Relaxed structures from a DFT study of the aqueous equilibrium [Fe(C2H6O7P2)(OH)(H2O)3] ⇌ [Fe(C2H5O7P2)(OH)(H2O)3]⁻ + H⁺; ligand, in any protonation state: 1-hydroxyethane-1,1-diphosphonate

They can include metastable forms and fragments. Learned potentials proposed many of the starting structures.

A dissolved species (2 C, 1 Fe, 13 H, 11 O and 2 P atoms, sextet), relaxed in B3LYP-D4 in a continuum of water:
29
pbc="F F F"
Fe 1.819 -0.341 0.465
O 0.19 0.786 1.099
P -1.239 0.337 0.837
O -2.251 1.445 1.372
O -1.626 -0.985 1.434
C -1.432 0.233 -0.999
C -2.897 0.272 -1.429
O -0.694 1.34 -1.551
P -0.598 -1.334 -1.537
O 0.798 -1.301 -0.891
O -0.619 -1.513 -3.012
O -1.439 -2.501 -0.84
H -2.972 0.151 -2.521
H -3.47 -0.535 -0.951
H -3.343 1.236 -1.148
O 3.466 -1.149 0.198
O 1.086 -1.777 1.911
O 2.026 1.232 -0.984
O 2.709 0.852 2.011
H -2.024 2.364 1.143
H -0.909 1.426 -2.495
H -1.602 -2.279 0.111
H 4.224 -0.94 0.765
H 0.107 -1.684 1.963
H 1.414 -1.625 2.813
H 2.379 2.059 -0.617
H 1.1 1.432 -1.268
H 2.182 1.631 2.255
H 3.617 1.167 1.863

A dissolved species (2 C, 1 Fe, 13 H, 11 O and 2 P atoms, sextet), relaxed in B3LYP-D4 in a continuum of water:
29
pbc="F F F"
Fe 0.584 1.33 -0.484
O 0.234 -0.374 -1.251
P -1.047 -1.264 -0.987
O -2.273 -0.376 -1.105
O -1 -2.518 -1.815
C -0.897 -1.857 0.781
C -2.286 -2.12 1.37
O -0.118 -3.069 0.772
P 0.052 -0.693 1.866
O 0.007 0.736 1.282
O 1.583 -1.16 1.631
O -0.351 -0.777 3.293
H -2.185 -2.622 2.343
H -2.865 -2.768 0.695
H -2.841 -1.183 1.514
O -1.327 2.005 -0.941
O 1.336 2.025 -2.333
O 2.572 0.893 0.067
O 0.937 3.304 0.21
H -0.214 -3.459 -0.119
H 1.622 -2.093 1.337
H -1.395 2.503 -1.772
H -1.857 1.14 -1.064
H 2.066 2.668 -2.308
H 1.595 1.341 -2.973
H 2.544 0.081 0.622
H 3.172 0.705 -0.674
H 0.487 4.029 -0.255
H 1.867 3.573 0.301

A dissolved species (2 C, 1 Fe, 11 H, 10 O and 2 P atoms, sextet), relaxed in B3LYP-D4 in a continuum of water:
26
pbc="F F F"
Fe 0.72 -0.658 0.934
O -1.248 -0.516 1.345
P -2.124 -0.225 0.1
O -3 -1.335 -0.36
O -3.015 1.073 0.369
C -0.794 0.257 -1.118
C -1.268 0.315 -2.562
O 0.2 -0.727 -0.902
P -0.029 1.843 -0.506
O 0.858 1.354 0.645
O 1.001 2.343 -1.623
O -1.071 2.872 -0.193
H -0.424 0.542 -3.23
H -2.035 1.093 -2.688
H -1.7 -0.653 -2.855
O 0.674 -2.706 1.468
O 1.278 -0.281 2.954
O 2.754 -1.043 0.47
H -2.475 1.907 0.313
H 0.603 2.866 -2.342
H 1.295 -3.291 1.001
H -0.201 -3.123 1.394
H 1.729 -0.997 3.432
H 1.799 0.524 3.114
H 3.075 -0.596 -0.332
H 3.399 -0.84 1.168

A dissolved species (2 C, 1 Fe, 11 H, 10 O and 2 P atoms, sextet), relaxed in B3LYP-D4 in a continuum of water:
26
pbc="F F F"
Fe -1.632 0.367 -0.513
O -1.265 0.034 1.42
P 0.175 -0.044 1.942
O 0.659 1.056 2.825
O 0.369 -1.427 2.707
C 1.192 -0.103 0.394
C 2.57 -0.714 0.576
O 0.358 -0.874 -0.509
P 1.21 1.606 -0.336
O -0.293 1.843 -0.591
O 2.105 1.731 -1.514
O 1.709 2.574 0.827
H 3.104 -0.73 -0.385
H 3.158 -0.119 1.29
H 2.486 -1.742 0.957
O -3.25 1.235 -0.426
O -2.435 -1.59 -0.736
O -1.449 0.249 -2.627
H -3.266 -1.738 -0.254
H -1.518 -0.64 -3.014
H -3.629 1.608 -1.238
H 1.351 2.294 1.711
H 0.813 -1.016 -1.358
H -0.059 -2.196 2.289
H -0.63 0.636 -2.981
H -1.832 -2.3 -0.456

A dissolved species (2 C, 1 Fe, 13 H, 11 O and 2 P atoms, sextet), relaxed in B3LYP-D4 in a continuum of water:
29
pbc="F F F"
Fe 0.836 -0.685 0.967
O 0.302 -0.922 -2.537
P -0.78 0.124 -2.482
O -2.134 -0.486 -3.109
O -0.552 1.427 -3.207
C -1.18 0.545 -0.698
C -2.651 0.931 -0.537
O -0.847 -0.537 0.145
P -0.046 1.894 -0.097
O 1.258 1.088 0.126
O 0.14 2.962 -1.246
O -0.556 2.528 1.161
H -2.912 1.769 -1.2
H -3.294 0.075 -0.784
H -2.844 1.232 0.502
O 1.595 -1.871 -0.541
O 2.807 -0.597 1.821
O 0.162 0.353 2.727
O 0.471 -2.424 2.092
H -2.296 -1.415 -2.871
H -0.046 2.528 -2.146
H 1.138 -1.542 -1.389
H 2.554 -1.818 -0.682
H 3.304 -1.431 1.848
H 3.398 0.051 1.4
H -0.16 1.237 2.416
H 0.869 0.533 3.368
H 1.007 -3.209 1.89
H 0.456 -2.34 3.06

A dissolved species (2 C, 1 Fe, 15 H, 12 O and 2 P atoms, sextet), relaxed in B3LYP-D4 in a continuum of water:
32
pbc="F F F"
Fe 1.567 1.369 -0.605
O 0.288 -1.964 2.782
P -0.702 -1.005 2.214
O -2.09 -1.217 3.015
O -0.378 0.476 2.236
C -1.114 -1.551 0.481
C -1.865 -2.888 0.5
O -1.936 -0.528 -0.101
P 0.441 -1.741 -0.517
O 1.342 -0.528 -0.281
O -0.054 -1.505 -2.04
O 1.069 -3.073 -0.328
H -2.838 -2.755 0.991
H -2.038 -3.24 -0.53
H -1.296 -3.658 1.037
O 1.498 3.487 -0.85
O 1.909 1.557 1.477
O 3.343 1.37 -1.132
O 0.719 1.123 -2.563
O -0.49 1.803 -0.061
H -2.745 -0.514 2.867
H -2.341 -0.875 -0.913
H -0.486 -2.263 -2.469
H 2.042 3.879 -1.553
H 0.604 3.855 -0.953
H 1.964 2.467 1.812
H 1.133 1.127 1.94
H 3.769 2.187 -1.437
H 0.33 0.223 -2.633
H -0.003 1.742 -2.762
H -0.568 1.488 0.879
H -1.074 1.151 -0.503

A dissolved species (2 C, 1 Fe, 13 H, 11 O and 2 P atoms, sextet), relaxed in B3LYP-D4 in a continuum of water:
29
pbc="F F F"
Fe 0.514 1.181 0.828
O 0.019 -0.527 1.501
P -1.181 -1.441 1.023
O -1.206 -2.736 1.784
O -2.435 -0.585 1.023
C -0.765 -1.94 -0.749
C -1.993 -1.786 -1.653
O -0.336 -3.307 -0.741
P 0.644 -0.931 -1.368
O 0.328 0.546 -1.028
O 0.536 -1.096 -2.953
O 1.978 -1.38 -0.851
H -2.852 -2.307 -1.206
H -1.788 -2.229 -2.638
H -2.261 -0.729 -1.789
O -1.453 1.803 1.023
O 2.534 0.592 0.857
O 0.966 3.074 -0.013
O 0.905 2.066 2.7
H -0.488 -3.642 0.164
H 1.352 -0.879 -3.438
H -2.003 0.945 1.012
H -1.782 2.371 0.307
H 3.161 1.244 0.503
H 2.562 -0.196 0.24
H 1.36 3.061 -0.902
H 1.501 3.689 0.516
H 0.358 2.832 2.946
H 1.824 2.309 2.901

A dissolved species (2 C, 1 Fe, 13 H, 11 O and 2 P atoms, sextet), relaxed in B3LYP-D4 in a continuum of water:
29
pbc="F F F"
Fe 0.661 -0.427 1.364
O -1.261 -0.105 1.026
P -1.818 1.009 0.114
O -3.299 1.17 0.097
O -1.085 2.345 0.544
C -1.308 0.631 -1.648
C -0.776 1.893 -2.341
O -2.454 0.13 -2.343
P -0.049 -0.717 -1.64
O 1.017 -0.325 -0.6
O 0.604 -0.583 -3.092
O -0.645 -2.074 -1.417
H 0.181 2.216 -1.91
H -0.634 1.688 -3.411
H -1.502 2.712 -2.234
O 2.694 -1.038 1.587
O 0.183 -2.517 1.097
O 0.977 1.404 1.783
O 0.401 -0.923 3.405
H -3.245 0.396 -1.838
H 1.084 -1.375 -3.393
H 3.154 -0.701 2.375
H 3.261 -0.811 0.829
H 0.952 -3.11 1.132
H -0.171 -2.575 0.167
H 1.863 1.749 1.59
H -0.214 2.145 1.037
H 0.879 -0.365 4.042
H 0.549 -1.844 3.677

A dissolved species (2 C, 1 Fe, 11 H, 10 O and 2 P atoms, sextet), relaxed in B3LYP-D4 in a continuum of water:
26
pbc="F F F"
Fe 0.968 0.606 -0.821
O -0.516 1.69 -0.04
P -0.555 0.872 1.303
O 0.83 0.144 1.193
O -0.843 1.631 2.546
C -1.811 -0.449 0.938
C -2.334 -1.117 2.206
O -2.928 0.144 0.264
P -1.032 -1.7 -0.198
O -0.213 -0.898 -1.243
O 0.01 -2.512 0.713
O -2.02 -2.65 -0.769
H -3.032 -1.929 1.951
H -2.864 -0.373 2.817
H -1.511 -1.536 2.801
O 2.221 2.29 -0.616
O 0.984 1.013 -2.855
O 2.734 -0.525 -0.836
H -2.603 0.734 -0.437
H 0.655 -1.903 1.131
H 3.002 2.364 -1.191
H 1.78 3.156 -0.636
H 0.76 0.296 -3.472
H 1.713 1.519 -3.252
H 3.4 -0.299 -1.508
H 3.207 -0.566 0.013

A dissolved species (2 C, 1 Fe, 11 H, 10 O and 2 P atoms, sextet), relaxed in B3LYP-D4 in a continuum of water:
26
pbc="F F F"
Fe -1.016 0.613 1.061
O -1.352 -1.295 0.602
P -0.829 -1.902 -0.718
O -1.853 -2.22 -1.745
O 0.044 -3.196 -0.406
C 0.374 -0.587 -1.25
C 0.882 -0.739 -2.672
O -0.355 0.661 -1.056
P 1.703 -0.479 0.039
O 1.015 0.248 1.19
O 2.264 -1.84 0.29
O 2.871 0.436 -0.546
H 0.036 -0.772 -3.375
H 1.449 -1.676 -2.768
H 1.539 0.101 -2.937
O -2.732 1.252 0.834
O -1.108 0.273 3.122
O -0.316 2.631 1.242
H 0.93 -2.954 -0.019
H -1.045 0.774 -1.735
H 2.668 1.388 -0.584
H -2.922 2.203 0.863
H -0.252 0.258 3.585
H -1.692 0.854 3.638
H -0.878 3.257 1.728
H 0.577 2.711 1.617

A dissolved species with 12 outer waters (2 C, 1 Fe, 37 H, 23 O and 2 P atoms, sextet), relaxed in B3LYP-D4 in a continuum of water:
65
pbc="F F F"
Fe -0.064 -0.5 1.162
O -1.545 0.914 1.494
P -3.016 0.818 1.067
O -3.687 2.24 1.247
O -3.839 -0.23 1.749
C -3.021 0.456 -0.75
C -4.404 0.699 -1.36
O -2.029 1.289 -1.375
P -2.503 -1.316 -0.913
O -1.283 -1.506 -0.009
O -2.287 -1.716 -2.338
O -3.719 -2.147 -0.296
H -4.426 0.365 -2.408
H -5.185 0.16 -0.807
H -4.63 1.774 -1.33
O 1.413 -1.665 0.981
O -0.836 -1.522 2.837
O 0.464 0.667 -0.542
O 1.116 0.668 2.452
H -3.251 2.974 0.697
H -2.053 1.144 -2.364
H -3.97 -1.763 0.58
H 1.287 -2.421 0.356
H -1.652 -1.132 3.187
H -0.209 -1.648 3.615
H 1.076 1.436 -0.386
H -0.384 1.043 -0.894
H 0.729 1.507 2.747
H 2.059 0.869 2.191
O 0.893 -1.938 4.785
H 1.01 -1.155 5.345
H 1.73 -2.006 4.253
O 0.548 0.37 -4.782
H 0.685 -0.256 -4.03
H 1.087 1.146 -4.564
O -2.408 3.93 -0.308
H -1.582 3.939 0.238
H -2.241 3.215 -0.956
O -2.107 0.602 -3.97
H -2.237 -0.314 -3.645
H -1.188 0.604 -4.325
O -0.326 3.453 1.397
H 0.517 3.305 0.919
H -0.734 2.561 1.457
O 1.351 -3.559 -1.041
H 1.098 -2.851 -1.674
H 2.332 -3.601 -1.096
O 2.023 2.783 0.006
H 2.739 2.409 0.571
H 2.46 3.275 -0.706
O 2.99 -2.188 3.08
H 3.611 -1.446 3.124
H 2.433 -2.006 2.273
O 0.563 -1.337 -2.609
H 0.661 -0.669 -1.898
H -0.401 -1.525 -2.613
O 3.621 -0.749 -0.209
H 2.753 -1.043 0.193
H 3.376 -0.296 -1.03
O 4.153 -3.384 -0.978
H 4.103 -2.427 -0.748
H 4.593 -3.414 -1.84
O 3.588 1.245 1.613
H 4.351 1.354 2.199
H 3.804 0.516 0.977

A dissolved species with 12 outer waters (2 C, 1 Fe, 37 H, 23 O and 2 P atoms, sextet), relaxed in B3LYP-D4 in a continuum of water:
65
pbc="F F F"
Fe 0.413 0.842 -1.039
O -0.092 -1.001 -1.195
P -1.37 -1.717 -0.637
O -2.597 -0.915 -1.041
O -1.35 -3.178 -1.029
C -1.229 -1.712 1.23
C -2.592 -1.431 1.872
O -0.757 -3.007 1.643
P -0.007 -0.46 1.833
O -0.062 0.772 0.907
O 1.438 -1.071 1.602
O -0.255 -0.144 3.278
H -2.525 -1.589 2.957
H -3.351 -2.112 1.461
H -2.914 -0.397 1.687
O -1.543 1.452 -1.51
O 0.976 0.864 -3.053
O 2.394 0.355 -0.532
O 0.895 2.841 -0.991
H -0.83 -3.594 0.865
H 1.663 -1.896 2.168
H -1.64 1.572 -2.501
H -2.105 0.644 -1.304
H 1.734 1.428 -3.273
H 1.141 -0.037 -3.47
H 2.327 -0.2 0.278
H 2.845 -0.233 -1.214
H 0.126 3.423 -0.741
H 1.656 3.034 -0.364
O -1.424 4.051 -0.327
H -1.342 3.852 0.635
H -1.806 3.233 -0.702
O 1.746 -3.172 3.056
H 0.895 -3.506 2.712
H 1.508 -2.767 3.928
O -2.714 -1.071 -3.851
H -2.058 -1.79 -3.97
H -2.793 -1.004 -2.871
O -2.134 1.673 4.093
H -1.484 0.963 3.867
H -1.948 1.901 5.016
O -0.742 3.116 2.177
H -0.509 2.291 1.692
H -1.328 2.792 2.9
O 2.977 3.017 0.625
H 3.15 2.073 0.462
H 2.621 3.065 1.549
O -1.65 1.432 -4.178
H -2.015 0.51 -4.176
H -0.684 1.308 -4.18
O -0.738 -3.122 -3.686
H -0.94 -3.283 -2.727
H -0.772 -3.987 -4.122
O 1.844 3.269 3.107
H 1.962 2.474 3.648
H 0.888 3.26 2.853
O 0.853 -1.734 5.211
H 1.533 -1.229 5.682
H 0.449 -1.095 4.574
O 3.491 -1.323 -2.243
H 4.269 -0.996 -2.72
H 2.807 -1.484 -2.936
O 1.414 -1.529 -4.057
H 1.635 -1.566 -5
H 0.649 -2.152 -3.927

A dissolved species (2 C, 1 Fe, 12 H, 11 O and 2 P atoms, charge -1, sextet), relaxed in B3LYP-D4 in a continuum of water:
28
pbc="F F F"
Fe -0.21 -1.269 1.246
O 1.253 -0.504 0.015
P 1.097 0.111 -1.374
O 2.374 0.452 -2.064
O 0.248 -0.984 -2.229
C -0.075 1.545 -1.334
C 0.699 2.865 -1.3
O -0.836 1.451 -2.559
P -1.288 1.462 0.089
O -1.484 -0.058 0.429
O -0.664 2.164 1.286
O -2.555 2.054 -0.475
H 1.393 2.899 -0.448
H 1.278 2.98 -2.228
H 0.001 3.712 -1.212
O -0.466 -2.754 -0.299
O -1.332 -2.198 2.42
O 1.498 -2.419 1.975
O 0.388 0.236 2.629
H 1.317 -3.361 2.133
H 0.017 1.092 2.221
H -0.995 -2.993 2.861
H -1.361 -3.129 -0.323
H 2.241 -2.395 1.348
H -1.743 1.741 -2.34
H -0.413 -0.534 -2.794
H -0.052 0.129 3.487
H -0.331 -2.294 -1.161

A dissolved species (2 C, 1 Fe, 10 H, 10 O and 2 P atoms, charge -1, sextet), relaxed in B3LYP-D4 in a continuum of water:
25
pbc="F F F"
Fe 0.626 -0.188 -1.536
O 1.288 -0.255 0.42
P 0.502 0.306 1.614
O 1.082 0.043 2.96
O 0.362 1.899 1.42
C -1.233 -0.337 1.45
C -2.18 0.358 2.42
O -1.221 -1.738 1.771
P -1.749 -0.14 -0.328
O -0.931 1.082 -0.858
O -3.23 -0.091 -0.49
O -1.002 -1.318 -1.038
H -3.18 -0.094 2.349
H -2.265 1.429 2.189
H -1.817 0.252 3.454
O 0.431 -0.116 -3.389
O 1.992 1.471 -1.618
O 1.981 -1.827 -1.691
H -0.073 2.072 0.554
H -0.819 -2.218 1.027
H 1.193 0.135 -3.932
H 2.526 1.571 -2.423
H 2.609 1.51 -0.869
H 2.503 -1.897 -2.507
H 2.605 -1.91 -0.95
